Relaxed crystal structures

Zr2FeNiSb2 (R3m), relaxed in r2SCAN:
{"group": "R3m", "cell": {"a": 4.32, "c": 20.992}, "sites": [["Zr", "3a", 0, 0, 0], ["Zr", "3a", 0, 0, 0.4947], ["Fe", "3a", 0, 0, 0.1198], ["Ni", "3a", 0, 0, 0.6233], ["Sb", "3a", 0, 0, 0.2454], ["Sb", "3a", 0, 0, 0.7497]]}

PbHo2Te4 (P2/m), relaxed in r2SCAN:
{"group": "P2/m", "cell": {"a": 7.534, "b": 4.397, "c": 7.9, "beta": 107.63}, "sites": [["Pb", "1a", 0, 0, 0], ["Ho", "1f", 0, 0.5, 0.5], ["Ho", "1g", 0.5, 0, 0.5], ["Te", "2m", 0.2438, 0, 0.7293], ["Te", "2n", 0.2625, 0.5, 0.2633]]}

ZnAlSbTe (Pmm2), relaxed in r2SCAN:
{"group": "Pmm2", "cell": {"a": 4.372, "b": 4.352, "c": 6.114}, "sites": [["Zn", "1a", 0, 0, 0], ["Te", "1b", 0, 0.5, 0.2664], ["Al", "1d", 0.5, 0.5, 0.5298], ["Sb", "1c", 0.5, 0, 0.7728]]}
